Relaxed point defects in Na2PSe3 (P-1)

Each is one defect in a periodic cell, named by the atoms that it adds and removes. Nearby atoms may have rearranged, and its site needn't be the most stable one. Unless it was free, the lattice is the bulk crystal's, which may come from another functional.

One P vacancy (Na16P7Se24, charge +1), relaxed in r2SCAN+rVV10:
47
Lattice="-1.9241 7.8806 -6.679 -9.4842 -1.8243 6.6776 -1.4612 10.2896 6.679" pbc="T T T"
Na -4.654 7.81 -3.292
Se -6.062 5.97 -1.598
Se -2.271 7.891 -1.577
Se -2.359 4.268 -1.503
Se -6.057 10.291 -1.542
P -2.5 6.095 -0.374
P -10.361 6.108 -0.331
P -6.302 12.112 -0.327
Na -7.641 8.238 -0.206
Na -3.502 10.12 -0.097
Na -3.456 14.292 -0.057
Na -3.8 2.201 0.117
Se -4.847 6.284 0.361
Se -9.116 6.173 1.483
Se -1.482 6.214 1.543
Se -5.037 12.143 1.461
Se -4.804 16.351 1.506
Se -5.189 4.372 1.638
Se -8.715 10.291 1.616
Se -1.293 1.788 1.705
Na -10.497 4.234 3.186
Na -2.769 4.223 3.267
Na -6.448 10.56 3.386
Na -2.419 12.053 3.381
Na -9.988 12.186 3.478
Na -6.514 5.982 3.625
Se -7.84 8.592 5.066
Se -11.604 14.61 5.105
Se -8.202 0.052 5.165
Se -4.07 6.047 5.169
Se -11.416 10.352 5.161
Se -7.81 4.104 5.293
Se -3.818 10.361 5.265
Se -7.739 12.213 5.29
P -8.06 10.34 6.377
Na -9.197 6.434 6.596
Na -5.387 8.175 6.738
Na -9.16 14.247 6.789
Na -9.385 2.084 6.898
P -10.248 10.331 7.022
P -6.542 4.215 7.079
P -2.574 10.326 7.069
Se -10.586 8.479 8.147
Se -6.879 10.309 8.223
Se -6.743 6.04 8.263
Se -10.472 12.085 8.309
Na -8.356 8.559 9.954

One P vacancy (Na16P7Se24, charge -1), loosely relaxed in r2SCAN+rVV10:
47
Lattice="-1.9241 7.8806 -6.679 -9.4842 -1.8243 6.6776 -1.4612 10.2896 6.679" pbc="T T T"
Na -4.286 7.782 -3.054
Se -1.876 4.201 -1.686
Se -6.178 6.192 -1.662
Se -5.997 10.276 -1.588
Se -1.944 7.79 -1.469
P -10.48 6.079 -0.403
P -2.519 5.906 -0.316
Na -7.781 8.288 -0.285
P -6.202 12.041 -0.303
Na -3.808 2.579 -0.165
Na -3.399 9.856 -0.096
Na -3.414 14.281 -0.043
Se -5.514 6.73 0.567
Se -9.24 6.149 1.382
Se -4.909 11.971 1.464
Se -4.841 16.34 1.496
Se -1.485 1.77 1.576
Se -5.455 4.607 1.604
Se -1.186 6.024 1.612
Se -8.601 10.225 1.642
Na -10.472 4.267 3.147
Na -2.985 4.387 3.076
Na -6.396 10.468 3.435
Na -10.162 12.068 3.366
Na -2.535 12.191 3.378
Na -6.567 6.092 3.717
Se -11.725 14.601 4.996
Se -8.331 0.04 5.13
Se -7.87 8.529 5.148
Se -3.911 10.25 5.166
Se -11.453 10.277 5.213
Se -7.824 12.162 5.195
Se -4.036 6.026 5.255
Se -7.693 4.101 5.383
P -8.063 10.339 6.394
Na -9.192 14.332 6.62
Na -5.425 8.153 6.801
Na -9.154 6.304 6.868
Na -9.31 2.044 6.973
P -10.243 10.332 7.037
P -2.696 10.292 6.992
P -6.418 4.172 7.138
Se -6.821 10.399 8.178
Se -10.53 8.533 8.252
Se -10.44 12.131 8.264
Se -6.563 5.96 8.396
Na -8.241 8.664 10.04

One P vacancy (Na16P7Se24, charge -5), loosely relaxed in r2SCAN+rVV10:
47
Lattice="-1.9241 7.8806 -6.679 -9.4842 -1.8243 6.6776 -1.4612 10.2896 6.679" pbc="T T T"
Na -4.521 8.034 -3.328
Se -2.604 4.209 -1.798
Se -5.883 6.087 -1.757
Se -6.005 10.333 -1.488
Se -2.529 7.926 -1.447
P -3.869 5.783 -0.53
P -10.241 6.025 -0.411
P -6.281 12.176 -0.352
Na -3.509 14.304 -0.283
Na -7.003 8.041 0.191
Na -3.668 9.692 0.438
Se -5.005 4.033 1.212
Se -1.246 1.832 1.383
Se -8.796 10.272 1.358
Se -4.755 16.377 1.423
Se -9.079 5.945 1.47
Se -5.111 12.366 1.49
Se -1.058 6.137 2.148
Se -5.093 8.169 2.326
Na -2.948 4.377 3.007
Na -6.23 5.751 3.009
Na -6.532 10.261 3.209
Na -10.113 11.907 3.407
Na -10.708 4.47 3.455
Na -2.445 12.356 3.59
Se -11.538 14.559 4.932
Se -4.176 6.056 5.024
Se -3.678 10.059 5.009
Se -7.826 11.947 5.117
Se -7.92 0.017 5.214
Se -7.797 4.413 5.205
Se -8.034 8.347 5.283
Se -11.491 10.217 5.351
P -8.156 10.193 6.402
Na -5.214 12.352 6.45
Na -8.882 14.275 6.547
Na -5.398 8.109 6.622
Na -9.749 2.537 6.802
Na -9.702 6.205 6.902
P -2.499 10.29 6.876
P -6.538 4.289 7.018
P -10.301 10.317 7.16
Se -6.823 10.263 8.148
Se -10.499 12.215 8.247
Se -6.656 6.017 8.356
Se -10.565 8.59 8.474
Na -7.992 8.427 9.985

One P vacancy (Na16P7Se24, charge -4, atomic moments summing to 0.6 μB), relaxed in r2SCAN+rVV10:
47
Lattice="-1.9241 7.8806 -6.679 -9.4842 -1.8243 6.6776 -1.4612 10.2896 6.679" pbc="T T T"
Na -4.557 8.052 -3.333
Se -2.645 4.173 -1.864
Se -5.906 6.05 -1.808
Se -6.027 10.334 -1.534
Se -2.667 7.741 -1.299
P -3.92 5.689 -0.695
P -10.236 6.031 -0.364
P -6.286 12.17 -0.364
Na -3.506 14.307 -0.251
Na -7.015 8.069 0.198
Na -3.724 9.755 0.46
Se -4.858 4.226 1.103
Se -1.238 1.852 1.441
Se -8.791 10.272 1.352
Se -9.06 5.987 1.513
Se -5.127 12.352 1.48
Se -4.742 16.401 1.461
Se -1.046 6.105 2.094
Se -5.111 8.199 2.302
Na -6.213 5.809 3.041
Na -2.877 4.376 3.08
Na -6.56 10.3 3.212
Na -10.089 11.902 3.394
Na -10.683 4.476 3.461
Na -2.389 12.27 3.566
Se -4.161 6.05 5.027
Se -11.515 14.575 4.989
Se -3.663 10.094 5.05
Se -7.923 0.011 5.237
Se -7.794 4.381 5.159
Se -7.827 11.979 5.158
Se -8.02 8.383 5.262
Se -11.495 10.221 5.333
P -8.163 10.203 6.413
Na -5.198 12.317 6.47
Na -5.382 8.117 6.615
Na -8.907 14.282 6.59
Na -9.697 2.49 6.791
Na -9.626 6.18 6.933
P -2.496 10.313 6.917
P -6.55 4.276 6.992
P -10.31 10.305 7.149
Se -6.831 10.297 8.164
Se -6.677 6.016 8.31
Se -10.494 12.188 8.269
Se -10.582 8.548 8.427
Na -8.082 8.439 9.945

One Se vacancy (Na16P8Se23, charge +2), relaxed in r2SCAN+rVV10:
47
Lattice="-1.9241 7.8806 -6.679 -9.4842 -1.8243 6.6776 -1.4612 10.2896 6.679" pbc="T T T"
Na -4.432 8.099 -3.118
Se -2.338 4.444 -1.728
Se -5.933 6.147 -1.58
Se -6.052 10.212 -1.474
Se -2.217 8.013 -1.284
P -10.399 6.008 -0.415
P -2.595 6.085 -0.305
P -6.258 12.053 -0.317
Na -7.539 8.143 -0.027
Na -3.634 14.363 0.125
P -4.806 6.023 0.294
Na -3.709 9.832 0.353
Se -5.185 4.106 1.288
Se -1.352 1.9 1.43
Se -9.134 6.041 1.371
Se -8.823 10.274 1.521
Se -5.046 12.137 1.519
Se -1.454 5.958 1.561
Se -4.908 16.481 1.604
Se -5.062 7.68 1.702
Na -3 4.035 3.097
Na -6.438 10.153 3.121
Na -10.269 12.131 3.223
Na -10.559 4.594 3.313
Na -6.328 5.724 3.355
Na -2.47 12.171 3.478
Se -7.837 12.106 4.913
Se -11.749 14.463 5.048
Se -8.075 -0.086 5.064
Se -3.985 5.923 5.099
Se -7.923 8.448 5.075
Se -3.87 10.232 5.169
Se -7.77 4.262 5.278
P -8.112 10.326 6.074
Na -5.18 12.596 6.294
Na -9.129 14.264 6.534
Na -9.345 2.098 6.602
Na -5.33 8.015 6.628
Na -9.184 6.336 6.807
P -2.629 10.327 6.984
P -6.511 4.221 7.066
P -9.493 10.411 7.784
Se -7.189 10.483 8.238
Se -6.626 6.013 8.349
Se -10.443 8.562 8.289
Se -10.469 12.242 8.26
Na -8.084 8.204 10.082

One Se vacancy (Na16P8Se23, charge -2), loosely relaxed in r2SCAN+rVV10:
47
Lattice="-1.9241 7.8806 -6.679 -9.4842 -1.8243 6.6776 -1.4612 10.2896 6.679" pbc="T T T"
Na -4.648 7.684 -3.257
Se -5.531 10.072 -2.179
Se -5.981 5.778 -1.557
Se -2.274 7.774 -1.576
Se -2.314 4.142 -1.498
P -6.379 11.801 -0.488
P -2.611 5.999 -0.358
Na -7.386 8.532 -0.416
P -10.424 6.079 -0.329
Na -3.563 9.906 -0.096
Na -3.55 14.21 -0.005
P -4.816 5.977 0.281
Se -5.091 7.834 1.401
Se -5.035 11.89 1.375
Se -5.048 4.205 1.544
Se -1.389 6.119 1.455
Se -9.146 6.173 1.469
Se -8.849 10.415 1.527
Se -4.733 16.408 1.521
Na -10.395 4.201 3.237
Na -2.716 4.442 3.266
Na -6.54 10.368 3.264
Na -6.278 6.051 3.441
Na -2.55 12.04 3.383
Na -10.119 12.064 3.503
Se -8.162 0.005 5.121
Se -11.592 14.576 5.112
Se -4.056 5.93 5.22
Se -7.798 8.517 5.216
Se -3.82 10.195 5.195
Se -11.437 10.25 5.234
Se -7.798 12.14 5.217
Se -7.803 4.447 5.271
P -8.057 10.326 6.417
Na -9.229 2.273 6.604
Na -5.258 12.349 6.629
Na -9.315 6.442 6.672
Na -9.141 14.235 6.782
Na -5.385 7.974 6.933
P -10.251 10.305 7.071
P -2.615 10.455 7.068
P -6.511 4.499 7.17
Se -10.591 8.493 8.238
Se -6.886 10.455 8.265
Se -10.502 12.093 8.317
Se -7.157 6.208 8.599
Na -8.252 8.504 9.974

One Se vacancy (Na16P8Se23, charge +1, atomic moments summing to 0.6 μB), loosely relaxed in r2SCAN+rVV10:
47
Lattice="-1.9241 7.8806 -6.679 -9.4842 -1.8243 6.6776 -1.4612 10.2896 6.679" pbc="T T T"
Na -4.562 8.03 -3.15
Se -2.432 4.311 -1.644
Se -5.981 6.126 -1.512
Se -5.992 10.274 -1.516
Se -2.259 7.915 -1.406
P -10.426 6.011 -0.327
P -2.627 6.039 -0.324
P -6.242 12.097 -0.345
Na -7.544 8.185 -0.065
Na -3.571 14.319 0.199
P -4.82 6.044 0.338
Na -3.582 9.878 0.282
Se -5.224 4.2 1.444
Se -1.4 1.87 1.501
Se -1.426 5.993 1.514
Se -9.194 6.084 1.478
Se -8.815 10.315 1.495
Se -5.045 12.142 1.508
Se -5.024 7.787 1.65
Se -4.97 16.438 1.594
Na -2.971 4.156 3.134
Na -6.452 10.241 3.114
Na -10.216 12.202 3.194
Na -10.556 4.346 3.287
Na -2.357 12.015 3.333
Na -6.379 6.017 3.452
Se -8.192 8.475 4.732
Se -7.85 12.196 4.89
Se -8.117 -0.117 5.113
Se -7.701 4.136 5.138
Se -3.975 6.021 5.149
Se -3.855 10.273 5.17
Se -11.737 14.446 5.172
P -7.928 10.283 5.931
Na -5.349 12.476 6.491
Na -9.385 2.064 6.619
Na -9.169 6.322 6.573
Na -5.51 8.233 6.62
Na -9.133 14.243 6.651
P -6.516 4.224 6.974
P -2.664 10.316 7.023
P -9.143 10.346 7.819
Se -6.708 6.063 8.166
Se -10.268 8.508 8.155
Se -10.348 12.11 8.223
Se -7.119 10.454 8.766
Na -8.135 8.145 10.146

One interstitial P atom (Na16P9Se24, charge +1), relaxed in r2SCAN+rVV10:
49
Lattice="-1.9241 7.8806 -6.679 -9.4842 -1.8243 6.6776 -1.4612 10.2896 6.679" pbc="T T T"
Na -4.239 8.442 -3.248
Se -6.249 6.688 -2.439
Se -3.137 4.427 -1.673
Se -6.023 10.442 -1.564
P -5.441 5.069 -1.295
Se -2.197 7.892 -1.299
P -10.29 5.995 -0.423
Na -7.598 8.294 -0.318
P -6.252 12.193 -0.269
P -2.583 6.091 -0.169
Na -3.899 2.001 0.104
Na -3.665 10.02 0.13
Na -3.478 14.317 0.238
Na -7.682 3.742 0.415
P -4.659 5.944 0.637
Se -1.245 1.991 1.251
Se -1.099 5.726 1.342
Se -9.002 6.219 1.348
Se -5.258 7.852 1.412
Se -8.719 10.296 1.512
Se -5.094 12.149 1.602
Se -4.707 16.559 1.712
Se -4.937 4.236 1.933
Na -10.333 4.552 3.272
Na -6.523 10.44 3.402
Na -2.551 11.842 3.385
Na -2.556 4.494 3.54
Na -10.037 12.049 3.495
Na -6.291 6.279 3.639
Se -8.13 -0.176 4.907
Se -7.965 8.529 5.055
Se -7.655 4.242 5.17
Se -3.804 10.064 5.22
Se -11.519 14.385 5.214
Se -11.544 10.342 5.291
Se -7.85 12.154 5.315
Se -3.989 6.206 5.368
P -8.164 10.264 6.378
Na -9.036 1.973 6.495
Na -9.105 6.387 6.667
Na -5.369 8.186 6.956
P -2.506 10.314 6.97
P -6.507 4.261 7.054
P -10.317 10.251 7.106
Se -10.631 8.366 8.17
Se -6.976 10.231 8.188
Se -6.729 6.007 8.349
Se -10.531 11.947 8.492
Na -8.301 8.18 9.839

One interstitial P atom (Na16P9Se24, charge +3), relaxed in r2SCAN+rVV10:
49
Lattice="-1.9241 7.8806 -6.679 -9.4842 -1.8243 6.6776 -1.4612 10.2896 6.679" pbc="T T T"
Na -4.684 7.825 -3.172
Se -2.523 4.271 -1.656
Se -6.066 10.316 -1.68
Se -2.328 7.886 -1.549
Se -6.104 6.025 -1.436
P -10.279 6.226 -0.535
P -2.681 6.059 -0.389
P -6.28 12.014 -0.34
Na -7.338 8.317 -0.102
Na -3.456 14.183 0.028
Na -3.592 9.948 0.064
P -4.835 6.072 0.354
Se -1.435 6.057 1.419
Se -9.153 6.349 1.518
Se -4.661 16.498 1.52
Se -0.906 1.978 1.604
Se -5.151 4.267 1.56
Se -4.963 7.874 1.589
Se -5.217 12.003 1.552
Se -9.046 10.202 1.709
P -10.148 8.198 2.435
Na -6.464 9.957 3.188
Na -10.435 4.205 3.341
Na -2.825 4.388 3.278
Na -2.394 12.193 3.315
Na -6.255 6.111 3.501
Na -10.354 12.134 3.466
Se -7.807 11.88 4.907
Se -7.738 4.097 5.006
Se -8.006 0.18 5.08
Se -11.404 14.668 5.14
Se -7.849 8.281 5.152
Se -11.498 10.16 5.184
Se -4.043 6.026 5.288
Se -3.754 10.515 5.287
P -8.078 10.18 6.252
Na -9.506 2.3 6.474
Na -5.514 12.573 6.473
Na -8.864 13.979 6.555
Na -9.359 6.312 6.666
P -6.61 4.18 6.841
Na -5.354 8.079 6.847
P -2.428 10.335 6.948
P -10.236 10.229 6.988
Se -6.815 10.348 8.039
Se -6.868 5.799 8.234
Se -10.567 8.466 8.231
Se -10.397 12.077 8.169
Na -8.198 8.635 9.851

One interstitial P atom (Na16P9Se24, charge -1), loosely relaxed in r2SCAN+rVV10:
49
Lattice="-1.9241 7.8806 -6.679 -9.4842 -1.8243 6.6776 -1.4612 10.2896 6.679" pbc="T T T"
Na -4.427 7.878 -3.195
Se -2.341 4.34 -1.501
Se -2.152 7.926 -1.378
Se -6.018 10.238 -1.449
P -5.955 6.606 -1.244
P -10.308 6.058 -0.36
P -6.277 12.092 -0.32
P -2.52 6.107 -0.196
Na -3.774 2.185 -0.074
Na -3.456 14.276 -0.041
Na -3.553 9.992 0.177
Na -7.554 8.275 0.252
P -4.72 6.182 0.416
Se -5.089 4.262 1.443
Se -9.124 6.009 1.494
Se -5.1 12.214 1.534
Se -4.814 16.406 1.483
Se -1.259 1.83 1.583
Se -1.267 6.05 1.621
Se -8.823 10.366 1.61
Se -4.88 7.899 1.789
Na -2.825 4.158 3.232
Na -10.55 4.291 3.293
Na -6.454 10.354 3.291
Na -6.366 5.979 3.407
Na -2.272 12.227 3.447
Na -10.058 12.245 3.482
Se -7.452 15.169 4.028
Se -7.872 8.491 5.047
Se -11.659 14.584 5.04
Se -7.738 4.097 5.127
Se -4.036 6 5.13
Se -7.984 0.009 5.196
Se -11.444 10.282 5.214
Se -3.725 10.351 5.151
Se -7.741 12.153 5.176
P -8.042 10.288 6.312
Na -9.011 14.347 6.542
Na -9.177 6.399 6.687
Na -5.366 8.144 6.69
Na -9.347 2.101 6.752
P -6.554 4.209 6.973
P -10.204 10.33 7.028
P -2.533 10.343 6.994
Se -6.803 10.317 8.108
Se -6.739 6.02 8.17
Se -10.403 12.172 8.208
Se -10.5 8.548 8.268
Na -8.075 8.48 9.96

One interstitial P atom (Na16P9Se24, charge -3), loosely relaxed in r2SCAN+rVV10:
49
Lattice="-1.9241 7.8806 -6.679 -9.4842 -1.8243 6.6776 -1.4612 10.2896 6.679" pbc="T T T"
Na -4.627 7.723 -3.091
Se -2.569 4.002 -1.958
Se -6.145 5.638 -1.852
Se -6.108 10.135 -1.403
Se -2.385 7.604 -1.339
P -2.789 5.604 -0.319
P -6.395 12.091 -0.301
P -10.296 6.106 -0.186
Na -3.583 14.279 -0.195
Na -3.485 10.063 -0.082
P -4.97 5.914 0.117
Na -7.255 7.991 0.124
Se -5.289 4.02 1.342
Se -5.166 12.319 1.534
Se -9.048 10.195 1.639
Se -4.804 16.356 1.553
Se -9.088 6.083 1.683
Se -1.315 1.817 1.761
Se -4.39 8.951 2.285
P -3.265 7.029 2.374
Na -3.069 3.845 3.098
Na -6.597 10.408 3.197
Na -10.573 4.197 3.349
Na -6.359 5.778 3.308
Na -2.38 12.078 3.436
Na -10.071 12.172 3.514
Se -3.792 6.211 4.432
Se -7.91 8.481 5.023
Se -7.738 12.103 5.15
Se -11.675 14.686 5.092
Se -7.819 4.1 5.239
Se -3.65 10.212 5.221
Se -11.437 10.319 5.22
Se -8.044 0.077 5.365
P -8.056 10.265 6.291
Na -5.254 7.952 6.447
Na -5.203 12.364 6.546
Na -9.295 6.341 6.595
Na -9.204 14.216 6.617
Na -9.688 2.173 6.682
P -10.203 10.327 7.03
P -6.591 4.071 7.103
P -2.549 10.338 7.117
Se -6.765 10.172 8.058
Se -6.778 5.971 8.191
Se -10.446 8.507 8.195
Se -10.44 12.129 8.248
Se -10.5 5.311 9.062
Na -8.201 8.593 10.061

One interstitial P atom (Na16P9Se24, charge +2, atomic moments summing to 0.6 μB), loosely relaxed in r2SCAN+rVV10:
49
Lattice="-1.9241 7.8806 -6.679 -9.4842 -1.8243 6.6776 -1.4612 10.2896 6.679" pbc="T T T"
Na -4.661 7.916 -3.195
Se -6.116 10.427 -1.723
Se -2.522 4.254 -1.639
Se -2.299 7.869 -1.574
Se -6.092 6.05 -1.485
P -10.307 6.107 -0.495
P -2.675 6.062 -0.4
P -6.267 12.175 -0.413
Na -7.43 8.348 -0.19
Na -3.975 2.255 -0.084
Na -3.611 10.007 -0.051
Na -3.42 14.207 0.101
P -4.839 6.115 0.313
Se -1.418 6.072 1.396
Se -9.187 6.213 1.527
Se -4.991 7.951 1.495
Se -5.198 12.054 1.49
Se -0.948 1.903 1.571
Se -5.15 4.335 1.557
Se -4.695 16.438 1.584
Se -9.239 9.815 1.658
P -10.191 8.034 2.626
Na -6.708 10.082 3.062
Na -2.789 4.4 3.243
Na -10.404 4.149 3.332
Na -10.146 11.995 3.348
Na -2.46 12.068 3.329
Na -6.158 6.238 3.5
Se -8.07 0.017 5.037
Se -7.735 4.331 5.012
Se -7.756 11.943 5.026
Se -3.897 6.165 5.207
Se -7.795 8.345 5.198
Se -11.472 10.282 5.214
Se -11.46 14.532 5.183
Se -3.806 10.405 5.325
P -8.047 10.205 6.328
Na -9.432 2.271 6.421
Na -9.313 6.329 6.645
Na -8.914 14.013 6.624
P -6.542 4.35 6.83
Na -5.313 8.132 6.834
P -10.224 10.251 7.023
P -2.464 10.265 6.989
Se -10.607 8.435 8.176
Se -6.839 10.331 8.156
Se -6.785 5.939 8.281
Se -10.378 12.041 8.292
Na -8.256 8.443 9.828

One interstitial P atom (Na16P9Se24, charge -2, atomic moments summing to 0.6 μB), loosely relaxed in r2SCAN+rVV10:
49
Lattice="-1.9241 7.8806 -6.679 -9.4842 -1.8243 6.6776 -1.4612 10.2896 6.679" pbc="T T T"
Na -4.623 7.732 -3.118
Se -2.615 3.959 -2.042
Se -6.164 5.796 -1.708
Se -2.357 7.546 -1.42
Se -6.089 10.183 -1.4
P -2.734 5.535 -0.424
P -6.402 12.102 -0.274
P -10.308 6.114 -0.195
Na -3.423 10.031 -0.186
Na -3.589 14.265 -0.176
Na -7.341 8.04 0.072
P -4.85 5.874 0.166
Se -5.22 3.981 1.348
Se -5.175 12.307 1.549
Se -9.045 10.207 1.62
Se -4.813 16.335 1.559
Se -9.109 6.1 1.663
Se -1.306 1.793 1.757
Se -4.334 9.018 2.22
P -3.284 7.145 2.569
Na -2.978 3.896 3.092
Na -6.62 10.41 3.207
Na -10.551 4.135 3.285
Na -6.414 5.692 3.274
Na -2.381 12.046 3.425
Na -10.042 12.159 3.507
Se -3.906 6.153 4.5
Se -7.884 8.495 5.033
Se -11.42 10.359 5.213
Se -7.726 12.112 5.151
Se -11.632 14.669 5.162
Se -8.078 0.071 5.338
Se -7.849 4.103 5.252
Se -3.657 10.229 5.263
P -8.044 10.277 6.299
Na -5.296 7.977 6.502
Na -5.193 12.339 6.55
Na -9.304 6.367 6.572
Na -9.166 14.215 6.641
Na -9.699 2.146 6.669
P -10.191 10.352 7.029
P -6.61 4.097 7.099
P -2.551 10.314 7.13
Se -6.781 10.208 8.084
Se -6.801 5.976 8.227
Se -10.459 8.524 8.174
Se -10.427 12.132 8.27
Se -10.592 5.205 9.003
Na -8.228 8.597 10.043

One interstitial Se atom (Na16P8Se25, charge +2), relaxed in r2SCAN+rVV10:
49
Lattice="-1.9241 7.8806 -6.679 -9.4842 -1.8243 6.6776 -1.4612 10.2896 6.679" pbc="T T T"
Na -4.58 7.851 -3.267
Se -2.246 7.973 -1.485
Se -6.153 10.257 -1.51
Se -2.296 4.38 -1.346
Se -5.966 6.23 -1.267
P -2.578 6.225 -0.256
P -6.349 12.046 -0.259
Na -7.706 8.269 -0.071
Na -3.909 2.255 0.017
Na -3.608 10.123 -0.043
Na -3.481 14.104 0.026
P -4.705 6.155 0.49
Se -1.385 1.679 1.35
Se -9.136 5.881 1.258
Se -4.837 16.256 1.475
Se -8.891 10.304 1.588
Se -5.138 12.092 1.575
Se -5.025 4.381 1.693
Se -1.437 6.291 1.71
Se -4.793 8.037 1.738
Na -6.533 10.247 3.224
Na -2.473 12.172 3.24
Na -10.532 4.263 3.255
Se -2.579 8.164 3.33
Na -2.68 4.172 3.434
Na -10.025 12.168 3.448
Na -6.38 6.124 3.618
Se -11.774 14.363 4.934
Se -8.145 -0.153 4.969
Se -7.909 8.49 5.033
Se -3.718 10.064 4.968
Se -11.423 10.317 5.091
Se -7.666 12.111 5.082
Se -4.023 5.963 5.237
Se -7.819 4.217 5.261
P -11.856 16.247 6.178
P -8.044 10.299 6.266
Na -9.256 1.965 6.651
Na -9.187 6.46 6.654
Na -5.451 8.075 6.685
Na -8.857 14.133 6.742
P -2.576 10.126 6.928
P -10.217 10.358 6.928
P -6.597 4.233 7.079
Se -10.629 8.558 8.105
Se -6.83 10.302 8.09
Se -10.417 12.148 8.176
Se -6.727 6.042 8.311
Na -8.276 8.377 9.717

One interstitial Se atom (Na16P8Se25, charge -4), loosely relaxed in r2SCAN+rVV10:
49
Lattice="-1.9241 7.8806 -6.679 -9.4842 -1.8243 6.6776 -1.4612 10.2896 6.679" pbc="T T T"
Na -4.52 7.76 -3.088
Se -1.91 3.95 -1.962
Se -6.169 6.054 -1.494
Se -2.18 7.651 -1.478
Se -5.941 10.351 -1.521
P -2.524 5.623 -0.493
P -6.244 12.144 -0.282
Na -3.481 14.416 -0.316
Na -7.634 8.281 -0.225
Na -3.663 2.408 -0.06
P -10.251 5.815 -0.113
Na -7.646 4.123 0.156
P -4.831 6.312 0.437
Na -3.681 9.517 0.394
P -1.034 0.034 0.53
Se -1.074 5.636 1.227
Se -5.165 4.342 1.542
Se -4.991 12.254 1.515
Se -8.733 10.322 1.649
Se -4.784 16.308 1.614
Se -1.312 1.815 1.807
Se -9.166 6.365 1.781
Se -5.845 7.979 1.844
Se -3.189 8.028 2.936
Na -10.405 4.268 3.22
Na -2.802 4.524 3.179
Na -6.293 10.377 3.334
Na -2.335 11.875 3.444
Na -10.297 12.181 3.355
Na -6.515 5.889 3.477
Se -11.427 10.114 5.047
Se -4.103 6.099 5.091
Se -7.803 8.568 5.122
Se -8.089 -0.294 5.183
Se -7.761 12.19 5.182
Se -7.693 4.092 5.273
Se -3.794 10.346 5.451
P -8.077 10.352 6.346
Na -9.207 1.772 6.671
Na -9.3 6.252 6.746
Na -5.331 8.187 6.726
P -10.278 10.319 6.874
P -6.485 4.203 7.098
Se -10.521 8.544 8.114
Se -10.603 12.142 8.055
Se -6.954 10.344 8.23
Se -6.7 6.06 8.26
Na -8.327 8.252 9.969
Se -10.406 6.25 10.693

One interstitial Se atom (Na16P8Se25, charge +1, atomic moments summing to 0.7 μB), loosely relaxed in r2SCAN+rVV10:
49
Lattice="-1.9241 7.8806 -6.679 -9.4842 -1.8243 6.6776 -1.4612 10.2896 6.679" pbc="T T T"
Na -4.648 7.829 -3.308
Se -6.177 10.293 -1.576
Se -6.046 6.029 -1.495
Se -2.335 7.975 -1.52
Se -2.296 4.368 -1.399
P -10.244 6.024 -0.344
P -2.706 6.207 -0.322
P -6.354 12.065 -0.296
Na -7.581 8.249 -0.082
Na -3.853 2.187 -0.044
Na -3.652 10.07 0.011
Na -3.439 14.17 -0.024
P -4.872 6.097 0.336
Se -1.376 1.701 1.417
Se -5.094 4.3 1.55
Se -9.063 6.088 1.486
Se -5.105 7.919 1.543
Se -5.136 12.106 1.532
Se -4.751 16.272 1.51
Se -8.87 10.316 1.569
Se -1.567 6.287 1.658
Na -6.515 10.26 3.222
Na -2.784 4.181 3.332
Na -10.461 4.292 3.295
Se -2.513 8.106 3.283
Na -2.384 12.143 3.339
Na -6.342 6.058 3.525
Na -10.036 12.165 3.464
Se -7.878 8.482 5.045
Se -3.585 10.042 5.018
Se -8.084 -0.068 5.109
Se -11.432 10.304 5.131
Se -7.688 12.1 5.114
Se -11.468 14.487 5.13
Se -7.829 4.244 5.249
Se -4.001 5.986 5.196
P -8.045 10.281 6.285
Na -9.246 6.461 6.64
Na -9.292 2.018 6.712
Na -5.389 8.08 6.693
Na -8.993 14.153 6.76
P -2.472 10.16 6.976
P -10.217 10.339 6.962
P -6.599 4.25 7.066
Se -10.646 8.528 8.145
Se -6.822 10.279 8.106
Se -10.403 12.106 8.248
Se -6.763 6.055 8.295
Na -8.304 8.459 9.827

One interstitial Se atom (Na16P8Se25, charge -3, atomic moments summing to 0.6 μB), loosely relaxed in r2SCAN+rVV10:
49
Lattice="-1.9241 7.8806 -6.679 -9.4842 -1.8243 6.6776 -1.4612 10.2896 6.679" pbc="T T T"
Na -4.493 7.778 -3.142
Se -2.196 4.064 -1.837
Se -2.183 7.75 -1.452
Se -5.949 10.326 -1.501
Se -5.99 6.097 -1.38
P -2.509 5.796 -0.401
P -6.264 12.133 -0.289
Na -3.489 14.356 -0.291
P -10.23 5.793 -0.204
Na -7.665 8.283 -0.247
Na -3.727 2.29 -0.015
Na -7.555 4.117 0.208
Na -3.711 9.606 0.42
P -4.766 6.29 0.561
Se -1.028 5.649 1.242
Se -5.018 12.247 1.52
Se -5.064 4.323 1.609
Se -4.8 16.298 1.553
Se -1.282 1.771 1.699
Se -9.159 6.281 1.716
Se -8.752 10.319 1.661
Se -5.877 7.915 1.812
Se -3.037 7.903 2.876
Na -10.469 4.264 3.237
Na -2.689 4.432 3.237
Na -6.313 10.37 3.33
Na -2.367 12.061 3.428
Na -10.278 12.208 3.404
Na -6.516 5.856 3.515
Se -8.081 -0.294 5.116
Se -4.088 6.06 5.084
Se -7.825 8.564 5.092
Se -11.435 10.116 5.062
Se -7.78 12.187 5.185
Se -7.73 4.081 5.286
Se -3.787 10.342 5.333
P -8.098 10.341 6.337
Na -9.242 1.764 6.608
Na -9.266 6.317 6.73
Na -5.333 8.19 6.679
P -10.297 10.323 6.899
P -6.506 4.198 7.105
P -2.483 10.276 7.102
Se -10.598 12.174 8.057
Se -10.584 8.562 8.15
Se -6.948 10.326 8.208
Se -6.702 6.069 8.257
Na -8.336 8.253 9.906
Se -10.438 6.26 10.752
